Relaxed surfaces of CrS7Pt8O32 (P-4)

Miller indices refer to the conventional cell with roughly a = 4.3 Å, c = 35.5 Å. A slab's termination, or an adsorbate's site, needn't be the most stable one. Unless it was free, the lattice is the bulk crystal's, which may come from another functional.

A (103) slab (3 Cr, 96 O, 24 Pt and 21 S atoms), relaxed in r2SCAN with the first 77 atoms held:
144
Lattice="4.3273 0 0 0 37.8694 0 0 0 29.3731" pbc="T T F"
O 0.94 8.609 11.426
S 0 36.218 11.427
Pt 0 5.303 11.662
O 3.387 1.997 11.898
S 0 12.259 11.897
O 3.39 27.218 11.887
O 3.518 22.476 12.02
O 3.517 35.126 12.027
Pt 2.164 0.419 12.183
O 0.809 15.954 12.245
O 0.809 3.583 12.337
O 0.94 11.212 12.376
S 0 26.17 12.367
O 0.937 36.711 12.471
Pt 0 33.378 12.694
O 3.247 29.846 12.815
S 0 2.49 12.939
O 3.387 17.449 12.93
O 3.516 25.077 12.966
O 3.519 12.707 13.062
Pt 2.164 28.268 13.133
O 0.84 31.717 13.242
O 0.809 6.185 13.286
O 0.94 1.443 13.418
S 0 16.402 13.409
O 0.938 26.662 13.41
Pt 0 23.358 13.644
O 3.387 20.052 13.88
Cr 0 30.452 13.93
O 3.387 7.68 13.972
O 3.518 15.31 14.011
O 3.518 2.938 14.103
Pt 2.164 18.473 14.165
O 0.809 21.637 14.319
O 0.811 34.286 14.331
O 0.94 16.895 14.45
O 1.08 29.27 14.392
S 0 6.633 14.451
Pt 0 13.589 14.686
O 3.387 10.283 14.922
S 0 20.545 14.921
O 3.39 35.784 15.012
O 3.518 5.541 15.053
Pt 2.164 8.704 15.207
O 0.812 24.236 15.27
O 3.488 30.976 15.271
O 0.809 11.868 15.36
O 0.94 19.497 15.4
O 0.94 7.126 15.491
S 0 34.734 15.492
Pt 0 3.82 15.727
O 3.387 0.514 15.963
S 0 10.776 15.962
O 3.39 25.735 15.952
O 3.518 20.993 16.085
O 3.517 33.643 16.092
Pt 2.164 36.805 16.248
O 0.809 14.471 16.31
O 0.809 2.099 16.402
O 0.94 9.729 16.441
S 0 24.687 16.432
O 0.937 35.228 16.537
Pt 0 31.895 16.76
O 3.247 28.362 16.88
S 0 1.007 17.004
O 3.387 15.966 16.995
O 3.516 23.594 17.031
O 3.519 11.223 17.127
Pt 2.164 26.784 17.198
O 0.84 30.233 17.307
O 0.809 4.702 17.351
S 0 14.919 17.474
O 0.938 25.179 17.475
O 0.94 37.829 17.483
Pt 0 21.875 17.709
O 3.387 18.569 17.945
Cr 0 28.969 17.995
O 0.697 27.013 7.104
O 3.355 28.604 7.81
O 0.704 17.341 8.167
S 0.009 27.548 8.226
O 3.23 31.191 8.694
O 3.308 18.875 8.852
O 3.474 26.515 8.962
Pt 2.156 29.649 9.055
O 0.83 32.948 9.076
O 0.756 7.603 9.179
S 4.313 17.846 9.284
O 0.923 28.066 9.317
Pt 4.308 24.872 9.644
O 3.388 21.497 9.829
Cr 4.325 31.859 9.809
O 3.371 9.121 9.917
O 3.466 16.785 9.998
Pt 2.138 19.905 10.101
O 0.796 23.102 10.245
S 0.05 8.077 10.317
O 1.017 30.575 10.274
O 0.695 35.811 10.252
O 0.853 18.392 10.399
Pt 4.291 15.128 10.665
O 3.389 11.77 10.858
S 0 22.001 10.859
O 3.542 6.998 11.01
O 3.36 37.303 11.009
Pt 2.174 10.154 11.138
O 0.848 25.694 11.216
O 3.57 32.419 11.207
O 0.791 13.371 11.295
O 0.941 20.97 11.354
O 3.382 6.233 17.99
O 3.535 13.808 18.076
O 3.509 1.493 18.17
Pt 2.153 17.023 18.233
O 0.878 32.914 18.332
O 0.785 20.181 18.362
O 1.074 27.766 18.415
S 4.313 5.197 18.493
O 0.938 15.408 18.514
Pt 0.035 12.051 18.706
O 3.584 34.602 18.92
O 3.47 8.794 18.97
O 3.503 4.1 19.098
S 4.276 19.1 19.054
Pt 2.182 7.283 19.259
O 0.86 10.397 19.378
O 3.315 28.892 19.416
O 0.919 5.698 19.532
O 0.957 18.059 19.454
S 0.166 33.559 19.462
Pt 0.106 2.389 19.689
Pt 3.465 30.691 19.735
O 3.726 37.113 20.01
S 0.011 9.334 20.088
O 3.571 19.576 20.192
Pt 2.418 35.632 20.223
O 3.681 32.582 20.257
O 1.082 0.844 20.409
O 1.147 34.078 20.434
O 1.015 8.303 20.518
S 0.265 37.637 21.133
O 3.62 9.836 21.206
O 1.282 36.611 21.539
O 3.881 0.246 22.265

A (001) slab (2 Cr, 64 O, 16 Pt and 14 S atoms), relaxed in r2SCAN:
96
Lattice="6.1197 0 0 0 6.1197 0 0 0 49.8548" pbc="T T F"
S 0 0 6.973
O 5.606 1.185 7.712
O 0.514 4.935 7.712
O 3.1 2.36 8.03
O 3.02 3.759 8.03
Pt 4.455 1.682 9.276
Pt 1.665 4.437 9.276
O 5.978 1.21 10.648
O 0.142 4.909 10.648
O 3.124 1.834 10.766
O 2.996 4.286 10.766
S 0 0 11.485
S 3.06 3.06 11.601
O 1.228 0.12 12.325
O 4.892 6 12.325
O 1.817 2.996 12.408
O 4.302 3.124 12.408
Pt 1.515 1.525 13.751
Pt 4.604 4.594 13.751
O 1.235 0.079 15.127
O 1.822 2.952 15.148
O 4.298 3.168 15.148
O 4.885 6.041 15.127
S 0 0 15.952
S 3.06 3.06 15.963
O 6.036 1.236 16.774
O 3.163 1.823 16.781
O 2.957 4.297 16.781
O 0.084 4.884 16.774
Pt 4.6 1.532 18.164
Pt 1.52 4.588 18.164
O 6.038 1.237 19.549
O 3.156 1.824 19.545
O 2.963 4.296 19.545
O 0.082 4.883 19.549
S 0 0 20.371
S 3.06 3.06 20.366
O 1.237 0.085 21.191
O 1.824 2.964 21.186
O 4.296 3.156 21.186
O 4.883 6.035 21.191
Pt 1.532 1.527 22.602
Pt 4.588 4.593 22.602
O 1.357 0.172 23.979
O 1.703 2.889 23.973
O 4.417 3.23 23.973
O 4.763 5.948 23.979
Cr 0 0 24.93
Cr 3.06 3.06 24.925
O 5.949 1.357 25.882
O 3.231 1.703 25.876
O 2.888 4.417 25.876
O 0.171 4.762 25.882
Pt 4.587 1.528 27.253
Pt 1.533 4.591 27.253
O 6.023 1.236 28.669
O 3.144 1.823 28.664
O 2.975 4.296 28.664
O 0.096 4.884 28.669
S 0 0 29.488
S 3.06 3.06 29.484
O 1.236 0.097 30.31
O 1.823 2.978 30.305
O 4.297 3.142 30.305
O 4.883 6.023 30.31
Pt 1.528 1.54 31.691
Pt 4.592 4.58 31.691
O 1.237 0.103 33.074
O 1.824 2.976 33.081
O 4.296 3.143 33.081
O 4.883 6.016 33.074
S 0 0 33.892
S 3.06 3.06 33.902
O 6.012 1.238 34.707
O 3.139 1.825 34.728
O 2.981 4.294 34.728
O 0.108 4.882 34.707
Pt 4.585 1.545 36.103
Pt 1.534 4.575 36.103
O 6.055 1.242 37.447
O 0.064 4.877 37.447
O 3.18 1.832 37.529
O 2.94 4.288 37.529
S 0 0 38.254
S 3.06 3.06 38.37
O 1.226 0.064 39.089
O 4.894 6.056 39.089
O 1.85 2.918 39.206
O 4.27 3.202 39.206
Pt 1.378 1.395 40.579
Pt 4.742 4.725 40.579
O 0.699 0.04 41.825
O 5.42 6.08 41.825
O 1.875 2.546 42.143
O 4.245 3.574 42.143
S 3.06 3.06 42.882

A (103) slab (3 Cr, 96 O, 24 Pt and 21 S atoms), relaxed in r2SCAN with the first 78 atoms held:
144
Lattice="4.3273 0 0 0 37.8694 0 0 0 29.5011" pbc="T T F"
O 0.937 0.325 11.432
Pt 0 34.862 11.655
O 3.247 31.329 11.775
S 0 3.974 11.899
O 3.387 18.933 11.891
O 3.516 26.561 11.926
O 3.519 14.19 12.022
Pt 2.164 29.751 12.093
O 0.809 7.669 12.247
O 0.84 33.2 12.202
O 0.94 2.926 12.378
S 0 17.885 12.369
O 0.938 28.146 12.37
Pt 0 24.842 12.605
O 3.387 21.535 12.84
O 3.387 9.164 12.932
Cr 0 31.936 12.89
O 3.518 16.793 12.972
O 3.518 4.422 13.063
Pt 2.164 19.957 13.125
O 0.809 23.121 13.279
O 0.811 35.769 13.291
S 0 8.117 13.411
O 0.94 18.378 13.41
O 1.08 30.754 13.353
Pt 0 15.072 13.646
O 3.387 11.767 13.882
S 0 22.028 13.881
O 3.518 7.024 14.013
O 3.39 37.268 13.972
Pt 2.164 10.188 14.167
O 0.812 25.72 14.231
O 3.488 32.46 14.231
O 0.809 13.352 14.32
O 0.94 20.981 14.36
O 0.94 8.609 14.452
S 0 36.218 14.453
Pt 0 5.303 14.688
O 3.387 1.997 14.923
S 0 12.259 14.923
O 3.39 27.218 14.912
O 3.518 22.476 15.045
O 3.517 35.126 15.052
Pt 2.164 0.419 15.208
O 0.809 15.954 15.27
O 0.809 3.583 15.362
O 0.94 11.212 15.402
S 0 26.17 15.393
O 0.937 36.711 15.497
Pt 0 33.378 15.72
O 3.247 29.846 15.84
S 0 2.49 15.964
O 3.387 17.449 15.956
O 3.516 25.077 15.992
O 3.519 12.707 16.087
Pt 2.164 28.268 16.158
O 0.809 6.185 16.312
O 0.84 31.717 16.267
O 0.94 1.443 16.443
S 0 16.402 16.434
O 0.938 26.662 16.435
Pt 0 23.358 16.67
O 3.387 20.052 16.905
O 3.387 7.68 16.997
O 3.518 15.31 17.037
Cr 0 30.452 16.955
O 3.518 2.938 17.128
Pt 2.164 18.473 17.19
O 0.809 21.637 17.344
O 1.08 29.27 17.418
O 0.811 34.286 17.356
S 0 6.633 17.476
O 0.94 16.895 17.475
Pt 0 13.589 17.711
O 3.387 10.283 17.947
S 0 20.545 17.946
O 3.39 35.784 18.037
O 3.518 5.541 18.078
O 0.63 18.795 7.168
O 3.251 20.332 7.909
O 0.702 9.053 8.171
S 4.251 19.286 8.298
O 3.305 10.586 8.854
O 3.292 22.87 8.89
O 3.409 18.214 9.003
Pt 2.068 21.345 9.168
O 0.727 24.47 9.175
O 0.74 37.172 9.194
S 4.31 9.557 9.287
O 0.809 19.804 9.413
Pt 4.276 16.577 9.656
O 3.387 13.208 9.833
S 4.31 23.466 9.837
O 3.37 0.84 9.922
O 3.464 8.496 10.002
Pt 2.136 11.615 10.104
O 0.735 27.231 10.098
O 0.793 14.815 10.245
S 0.037 37.653 10.331
O 0.85 10.104 10.403
O 0.85 22.325 10.382
Pt 4.29 6.84 10.668
O 3.388 3.484 10.861
S 0 13.712 10.861
O 3.366 28.722 10.885
O 3.513 23.905 11.041
O 3.529 36.589 11.031
Pt 2.171 1.866 11.139
O 0.839 17.412 11.214
O 0.792 5.085 11.298
S 0.027 27.633 11.257
O 0.942 12.684 11.358
Pt 2.154 8.736 18.235
O 0.785 24.517 18.237
O 0.784 11.897 18.363
O 0.954 19.498 18.406
O 3.562 31.016 18.358
O 0.939 7.121 18.516
S 4.322 34.743 18.511
O 3.618 26.437 18.616
Pt 0.008 3.771 18.715
O 3.434 0.494 18.969
S 4.276 10.814 19.055
O 3.515 33.626 19.079
O 3.541 20.836 19.17
S 0.138 25.398 19.263
Pt 2.167 36.835 19.277
O 0.823 2.104 19.374
O 0.958 9.775 19.455
Pt 3.417 22.751 19.619
O 0.925 35.23 19.563
Pt 0.249 31.978 19.681
S 4.307 1.036 20.083
O 1.182 25.947 20.132
Pt 2.557 27.433 20.102
O 3.912 28.762 20.109
O 3.572 11.291 20.194
O 3.594 24.612 20.2
O 0.984 0.004 20.508
O 1.428 30.761 20.54
O 3.592 1.535 21.205
Cr 0.59 29.435 21.263
O 1.725 28.25 21.644
O 4.177 29.824 22.581

A (104) slab (3 Cr, 96 O, 24 Pt and 21 S atoms), relaxed in r2SCAN with the first 53 atoms held:
144
Lattice="4.3273 0 0 0 39.5623 0 0 0 26.6464" pbc="T T F"
O 0.809 4.13 11.094
O 0.811 33.868 11.129
O 3.519 10.64 11.541
O 3.518 20.465 11.508
O 3.518 0.816 11.573
O 3.488 30.48 11.724
O 3.387 5.547 11.93
O 3.387 15.371 11.897
O 3.39 25.196 11.863
O 3.39 35.289 11.96
S 0 24.104 12.234
S 0 4.456 12.298
S 0 14.28 12.266
S 0 34.194 12.331
O 3.516 22.955 12.717
O 3.518 3.308 12.785
O 3.518 13.132 12.753
O 3.517 33.047 12.815
O 3.387 8.038 13.142
O 3.387 17.863 13.109
O 3.247 27.714 13.056
Pt 0 11.351 13.247
Pt 2.164 16.263 13.231
Pt 0 21.175 13.215
Pt 2.164 26.112 13.21
O 3.387 37.776 13.174
Pt 0 1.527 13.279
Pt 2.164 6.439 13.263
O 0.938 24.486 13.321
Pt 0 31.24 13.3
Pt 2.164 36.176 13.295
O 0.94 4.839 13.384
O 0.94 14.663 13.352
O 0.937 34.578 13.42
O 0.809 9.57 13.741
O 0.809 19.394 13.709
O 0.84 29.531 13.673
O 0.809 39.308 13.773
S 0 8.421 14.228
S 0 18.246 14.196
Cr 0 28.203 14.228
S 0 38.159 14.26
O 0.94 7.331 14.596
O 0.94 17.155 14.564
O 1.08 26.979 14.566
O 0.94 37.068 14.629
O 0.812 21.882 14.922
O 0.809 2.237 14.985
O 0.809 12.061 14.953
O 0.811 31.974 15.02
O 3.519 8.747 15.432
O 3.518 18.572 15.399
O 3.518 38.485 15.464
O 0.682 25.555 7.145
O 0.698 5.938 7.169
O 0.718 15.757 7.159
O 0.719 35.686 7.218
O 3.308 7.401 8.003
O 3.325 17.217 7.992
O 3.269 27.007 7.96
O 3.336 37.157 8.048
S 4.31 6.332 8.331
S 0.002 16.15 8.321
S 4.28 25.951 8.298
S 0.008 36.085 8.382
O 3.462 5.207 8.939
O 3.484 15.025 8.93
O 3.441 24.821 8.909
O 3.502 34.968 9.005
O 3.392 19.738 9.219
O 3.234 29.523 9.175
O 3.393 0.118 9.273
O 3.381 9.916 9.25
Pt 2.15 18.12 9.332
Pt 2.114 27.942 9.322
Pt 4.282 3.489 9.435
Pt 2.137 8.299 9.35
Pt 4.301 13.302 9.416
Pt 4.288 23.113 9.396
Pt 0.022 33.222 9.434
Pt 2.158 38.061 9.382
O 0.854 6.763 9.494
O 0.872 16.582 9.483
O 0.81 26.401 9.463
O 0.888 36.523 9.537
O 0.732 31.419 9.641
O 0.779 11.476 9.834
O 0.788 21.298 9.809
O 0.78 1.678 9.876
S 4.321 10.306 10.328
S 0.001 20.129 10.301
Cr 4.302 30.081 10.318
S 0 0.501 10.359
O 0.944 9.235 10.703
O 0.95 19.058 10.679
O 1.073 28.886 10.667
O 0.956 38.995 10.727
O 0.847 23.763 11.036
O 0.845 13.946 11.068
O 3.423 28.586 15.614
O 3.342 23.245 15.735
O 3.383 3.636 15.828
O 3.385 13.462 15.798
O 3.383 33.383 15.851
S 4.312 22.198 16.124
S 0.01 2.568 16.201
S 0.012 12.393 16.17
S 0.007 32.311 16.227
O 3.54 21.016 16.61
O 3.561 1.396 16.7
O 3.562 11.221 16.668
O 3.557 31.136 16.713
O 3.475 6.116 17.028
O 3.482 15.938 17.007
O 3.425 25.671 16.982
Pt 0.05 9.397 17.089
Pt 2.197 14.402 17.149
Pt 0.047 19.21 17.058
Pt 2.184 24.211 17.129
Pt 0.084 29.303 17.081
O 3.475 35.854 17.06
Pt 0.049 39.134 17.121
Pt 2.193 4.579 17.175
O 0.954 12.786 17.245
O 0.901 22.602 17.217
Pt 2.19 34.318 17.204
O 0.951 2.963 17.277
O 0.942 32.706 17.31
O 0.945 27.655 17.544
O 0.867 7.675 17.575
O 0.872 17.497 17.558
O 0.866 37.413 17.608
S 0.019 6.552 18.188
S 0.025 16.371 18.168
Cr 0.109 26.297 18.17
S 0.019 36.289 18.219
O 1.023 5.485 18.519
O 1.029 15.304 18.497
O 1.226 25.093 18.552
O 1.022 35.222 18.55
O 3.632 6.951 19.349
O 3.638 16.767 19.331
O 3.632 36.688 19.381
O 3.64 26.642 19.47

A (100) slab (3 Cr, 96 O, 24 Pt and 21 S atoms), relaxed in r2SCAN with the first 52 atoms held:
144
Lattice="4.3273 0 0 0 35.5748 0 0 0 27.2619" pbc="T T F"
Pt 0 2.325 11.467
Pt 0 11.172 11.467
Pt 0 19.992 11.467
Pt 0 28.813 11.467
O 0.84 0.952 12.551
O 0.811 3.738 12.693
O 0.809 9.787 12.691
O 0.809 12.558 12.691
O 0.809 18.607 12.691
O 0.809 21.378 12.691
O 0.809 27.427 12.691
O 0.812 30.195 12.694
O 3.39 5.38 12.819
O 3.387 8.147 12.822
O 3.387 14.197 12.822
O 3.387 16.968 12.822
O 3.387 23.017 12.822
O 3.387 25.788 12.822
O 3.39 31.836 12.82
O 3.247 34.623 12.791
Cr 0 0 13.631
S 0 4.558 13.631
Pt 2.164 6.762 13.631
S 0 8.967 13.631
S 0 13.378 13.631
Pt 2.164 15.582 13.631
S 0 17.787 13.631
S 0 22.197 13.631
Pt 2.164 24.402 13.631
S 0 26.607 13.631
S 0 31.017 13.631
Pt 2.164 33.249 13.631
O 0.937 5.38 14.443
O 0.94 8.147 14.44
O 0.94 14.197 14.44
O 0.94 16.968 14.44
O 0.94 23.017 14.44
O 0.94 25.788 14.44
O 0.938 31.836 14.442
O 1.08 34.623 14.471
O 3.517 3.738 14.568
O 3.518 9.787 14.571
O 3.518 12.558 14.571
O 3.519 18.607 14.571
O 3.518 21.378 14.571
O 3.518 27.427 14.571
O 3.516 30.195 14.568
O 3.488 0.952 14.711
Pt 0 2.325 15.795
Pt 0 11.172 15.795
Pt 0 19.992 15.795
Pt 0 28.813 15.795
Pt 0.69 20.163 7.721
O 0.885 0.723 8.239
O 0.684 18.281 8.231
O 0.517 3.538 8.322
O 0.708 27.466 8.313
O 0.841 30.205 8.349
O 1.008 21.919 8.445
O 3.129 5.19 8.546
O 0.77 13.073 8.475
O 3.244 25.9 8.531
O 3.277 34.521 8.453
O 0.895 9.125 8.579
Pt 0.979 11.097 8.649
O 3.132 16.953 8.611
O 3.453 31.863 8.561
O 3.431 23.287 8.733
O 3.191 14.385 8.769
O 3.306 7.795 8.865
S 4.123 4.311 9.265
S 4.128 17.771 9.334
S 4.264 26.747 9.255
S 0.113 30.975 9.287
Cr 0.046 35.511 9.286
Pt 2.225 33.205 9.365
S 4.197 13.61 9.52
S 0.062 22.48 9.499
Pt 2.104 24.611 9.495
Pt 1.99 6.444 9.562
S 4.304 8.571 9.613
Pt 1.931 15.69 9.588
O 3.408 18.785 10.129
O 0.669 5.148 10.189
O 3.63 21.444 10.238
O 0.767 25.869 10.193
O 3.441 27.533 10.246
O 1.024 31.832 10.17
O 1.073 34.487 10.176
O 3.302 3.559 10.282
O 3.548 9.649 10.345
O 3.444 12.574 10.295
O 0.657 17.04 10.301
O 3.589 30.228 10.282
O 3.585 0.905 10.409
O 0.918 23.235 10.44
O 0.672 14.405 10.492
O 0.782 7.774 10.57
O 3.574 25.444 16.708
O 3.57 32.154 16.699
O 0.865 1.041 16.917
O 3.473 5.537 16.943
O 0.772 18.552 16.93
O 0.814 27.312 16.914
O 0.809 30.293 16.923
O 0.81 3.797 16.968
O 0.886 9.869 16.996
O 0.785 12.578 16.96
O 3.397 16.889 17.03
O 0.977 21.193 17.031
O 3.638 22.817 17.046
O 3.404 34.813 16.96
O 3.538 8.217 17.06
O 3.399 14.228 17.054
Pt 2.341 24.119 17.691
S 0.053 26.245 17.661
S 0.018 31.337 17.666
Pt 2.287 33.449 17.684
S 0.048 4.744 17.814
Pt 2.263 6.923 17.801
Pt 2.166 15.565 17.822
S 4.273 17.775 17.921
Cr 0.061 0.052 18.042
S 0.066 9.083 17.987
S 4.282 13.354 17.95
S 0.166 21.997 18.011
O 1.052 25.479 18.417
Pt 3.298 28.779 18.516
O 0.996 32.09 18.464
O 1.008 5.553 18.588
O 0.95 16.893 18.629
O 3.396 30.755 18.65
O 1.076 8.212 18.699
O 0.955 14.246 18.652
O 1.179 22.886 18.693
O 3.47 26.815 18.69
O 1.254 34.686 18.726
O 3.536 4.077 18.86
O 3.642 9.809 18.939
O 3.545 12.609 18.899
O 3.529 18.52 18.864
O 3.747 21.301 18.99
Pt 3.44 2.131 19.121
O 3.404 0.325 19.455

A (100) slab (3 Cr, 96 O, 24 Pt and 21 S atoms), relaxed in r2SCAN with the first 52 atoms held:
144
Lattice="4.3273 0 0 0 35.5748 0 0 0 27.2619" pbc="T T F"
Pt 0 2.325 11.467
Pt 0 11.172 11.467
Pt 0 19.992 11.467
Pt 0 28.813 11.467
O 0.84 0.952 12.551
O 0.811 3.738 12.693
O 0.809 9.787 12.691
O 0.809 12.558 12.691
O 0.809 18.607 12.691
O 0.809 21.378 12.691
O 0.809 27.427 12.691
O 0.812 30.195 12.694
O 3.39 5.38 12.819
O 3.387 8.147 12.822
O 3.387 14.197 12.822
O 3.387 16.968 12.822
O 3.387 23.017 12.822
O 3.387 25.788 12.822
O 3.39 31.836 12.82
O 3.247 34.623 12.791
Cr 0 0 13.631
S 0 4.558 13.631
Pt 2.164 6.762 13.631
S 0 8.967 13.631
S 0 13.378 13.631
Pt 2.164 15.582 13.631
S 0 17.787 13.631
S 0 22.197 13.631
Pt 2.164 24.402 13.631
S 0 26.607 13.631
S 0 31.017 13.631
Pt 2.164 33.249 13.631
O 0.937 5.38 14.443
O 0.94 8.147 14.44
O 0.94 14.197 14.44
O 0.94 16.968 14.44
O 0.94 23.017 14.44
O 0.94 25.788 14.44
O 0.938 31.836 14.442
O 1.08 34.623 14.471
O 3.517 3.738 14.568
O 3.518 9.787 14.571
O 3.518 12.558 14.571
O 3.519 18.607 14.571
O 3.518 21.378 14.571
O 3.518 27.427 14.571
O 3.516 30.195 14.568
O 3.488 0.952 14.711
Pt 0 2.325 15.795
Pt 0 11.172 15.795
Pt 0 19.992 15.795
Pt 0 28.813 15.795
O 0.892 0.74 8.233
O 0.54 3.529 8.33
O 0.632 27.506 8.274
O 0.667 13.029 8.384
O 0.663 18.126 8.375
O 0.877 30.22 8.385
O 3.289 34.537 8.444
O 3.148 5.181 8.536
O 3.184 25.935 8.548
O 0.939 9.11 8.57
Pt 0.979 11.075 8.574
Pt 0.995 20.075 8.57
O 0.969 22.039 8.579
O 3.488 31.881 8.58
O 3.087 16.854 8.749
O 3.096 14.312 8.752
O 3.353 7.78 8.863
O 3.38 23.368 8.858
S 4.202 26.808 9.241
S 4.144 4.311 9.263
S 0.144 30.996 9.313
Cr 0.056 35.524 9.279
Pt 2.249 33.22 9.374
S 4.113 13.524 9.471
S 4.108 17.637 9.465
Pt 2.021 6.441 9.558
S 0.015 8.565 9.612
S 0.036 22.583 9.613
Pt 2.049 24.697 9.576
Pt 1.865 15.581 9.663
O 0.687 5.155 10.183
O 3.379 12.474 10.242
O 3.381 18.692 10.237
O 0.716 25.977 10.208
O 3.381 27.608 10.223
O 1.049 31.854 10.199
O 1.085 34.505 10.167
O 3.318 3.567 10.285
O 3.581 9.64 10.337
O 3.588 21.514 10.332
O 3.609 30.252 10.305
O 3.582 0.914 10.403
O 0.596 14.269 10.472
O 0.59 16.891 10.465
O 0.827 7.778 10.571
O 0.843 23.364 10.582
O 3.548 25.469 16.73
O 3.552 32.13 16.729
O 0.854 1.033 16.917
O 3.479 5.538 16.933
O 0.776 18.558 16.93
O 0.8 27.319 16.935
O 0.798 30.282 16.945
O 0.812 3.794 16.968
O 0.89 9.873 16.993
O 0.788 12.576 16.956
O 3.404 14.228 17.048
O 3.4 16.896 17.026
O 0.968 21.205 17.02
O 3.635 22.837 17.047
O 3.385 34.801 16.96
O 3.546 8.218 17.056
Pt 2.328 24.129 17.702
S 0.04 26.257 17.683
S 0.011 31.321 17.693
Pt 2.272 33.437 17.696
S 0.051 4.747 17.81
Pt 2.269 6.924 17.794
Pt 2.171 15.567 17.817
S 4.286 13.357 17.946
S 4.277 17.776 17.921
Cr 0.04 0.047 18.04
S 0.072 9.083 17.984
S 0.156 22.005 18.007
O 1.032 25.48 18.435
O 0.989 32.078 18.487
O 1.011 5.558 18.581
O 0.962 14.243 18.647
O 0.956 16.898 18.627
Pt 3.274 28.776 18.574
O 1.085 8.215 18.694
O 1.173 22.881 18.698
O 3.464 26.822 18.728
O 3.397 30.743 18.693
O 1.228 34.674 18.722
O 3.54 4.086 18.858
O 3.648 9.81 18.936
O 3.548 12.611 18.894
O 3.533 18.521 18.865
O 3.732 21.3 18.975
Pt 3.43 2.139 19.113
O 3.382 0.329 19.446

A (101) slab (3 Cr, 96 O, 24 Pt and 21 S atoms), relaxed in r2SCAN with the first 67 atoms held:
144
Lattice="4.3273 0 0 0 35.837 0 0 0 28.6992" pbc="T T F"
S 0 12.235 11.403
O 0.809 20.29 11.436
O 0.94 6.945 11.575
Pt 2.164 14.423 11.669
O 3.387 21.901 11.764
O 3.518 8.557 11.903
S 0 16.612 11.936
O 3.387 24.651 12.099
Pt 0 1.002 12.216
O 3.518 11.307 12.237
O 0.809 26.295 12.167
O 0.94 12.951 12.305
S 0 20.99 12.468
O 0.812 29.042 12.503
O 0.94 15.701 12.639
Pt 2.164 23.179 12.734
O 3.39 30.656 12.827
O 3.519 17.312 12.968
S 0 25.368 13.001
O 3.247 33.426 13.135
O 0.84 35.345 13.126
Pt 0 9.784 13.285
O 3.518 20.063 13.302
O 0.94 21.706 13.37
S 0 29.745 13.533
O 0.811 2.257 13.604
O 0.94 24.456 13.705
Pt 2.164 31.961 13.803
O 3.39 3.871 13.927
O 3.518 26.068 14.033
Cr 0 34.269 14.083
O 3.387 6.618 14.264
O 0.809 8.262 14.332
Pt 0 18.54 14.35
O 3.516 28.816 14.364
O 0.938 30.46 14.437
S 0 2.957 14.634
O 0.809 11.012 14.666
O 1.08 33.223 14.802
Pt 2.164 5.145 14.9
O 3.387 12.623 14.995
S 0 7.334 15.166
O 3.387 15.374 15.329
O 3.488 35.084 15.27
O 0.809 17.017 15.397
Pt 0 27.296 15.415
O 3.517 2.03 15.465
O 0.937 3.675 15.539
S 0 11.712 15.699
O 0.809 19.767 15.731
O 0.94 6.423 15.87
Pt 2.164 13.901 15.965
O 3.387 21.379 16.06
O 3.518 8.035 16.198
S 0 16.09 16.231
O 3.387 24.129 16.394
Pt 0 0.479 16.512
O 3.518 10.785 16.533
O 0.809 25.773 16.462
O 0.94 12.428 16.601
S 0 20.467 16.764
O 0.812 28.52 16.799
O 0.94 15.178 16.935
Pt 2.164 22.656 17.03
O 3.39 30.134 17.123
O 3.519 16.79 17.264
S 0 24.845 17.296
O 0.62 20.675 7.158
O 3.248 22.351 7.516
O 0.743 26.669 7.822
O 3.305 25.053 7.914
S 4.248 21.43 8.138
O 0.813 29.552 8.137
Pt 2.075 23.631 8.524
O 3.435 31.185 8.571
S 4.326 25.845 8.699
O 3.242 33.861 8.803
O 0.846 35.653 8.792
Pt 4.177 10.254 9.098
O 3.394 20.551 9.074
O 0.805 22.181 9.104
S 0.096 30.208 9.166
O 0.693 2.711 9.312
O 0.864 24.861 9.494
Pt 2.202 32.423 9.531
O 3.289 4.327 9.667
Cr 0.016 34.743 9.743
O 3.533 26.554 9.77
O 3.34 7.074 10.01
O 0.763 8.695 9.972
Pt 4.259 19.127 10.09
O 3.578 29.332 10.061
O 1.01 30.944 10.149
S 4.293 3.4 10.316
O 0.802 11.58 10.331
O 1.039 33.603 10.479
Pt 2.109 5.58 10.64
O 3.383 13.152 10.698
S 4.289 7.8 10.881
O 3.383 15.896 11.031
O 3.564 35.59 10.976
O 0.787 17.541 11.089
Pt 0.017 27.816 11.084
O 3.479 2.537 11.25
O 0.841 4.201 11.277
O 3.201 32.886 17.387
O 0.687 34.773 17.435
Pt 0.045 9.29 17.59
O 3.539 19.537 17.608
O 0.944 21.183 17.669
S 0.005 29.237 17.821
O 0.849 1.77 17.86
O 3.53 3.518 18.047
O 0.946 23.928 18
Pt 2.145 31.437 18.072
O 3.521 25.491 18.368
O 3.604 6.193 18.487
Cr 4.206 33.697 18.468
O 0.944 7.856 18.621
Pt 0.082 17.957 18.601
O 3.497 28.327 18.674
O 0.949 29.913 18.742
S 0.106 2.627 18.816
O 0.855 10.578 18.88
Pt 2.329 4.809 19.056
O 1.009 32.62 19.059
O 3.508 12.253 19.183
S 0.133 6.943 19.507
O 3.562 14.924 19.596
O 0.969 16.551 19.625
Pt 0.129 26.819 19.617
O 1.078 3.345 19.662
O 3.613 1.845 19.793
Pt 3.369 35.727 19.755
O 3.193 33.896 19.862
S 0.051 11.261 19.961
O 1.149 5.994 20.1
Pt 2.295 13.47 20.164
O 3.714 7.548 20.546
S 0.121 15.669 20.563
O 3.636 10.417 20.821
O 1.064 12.045 20.764
O 1.123 14.745 21.181
O 3.752 16.42 21.548
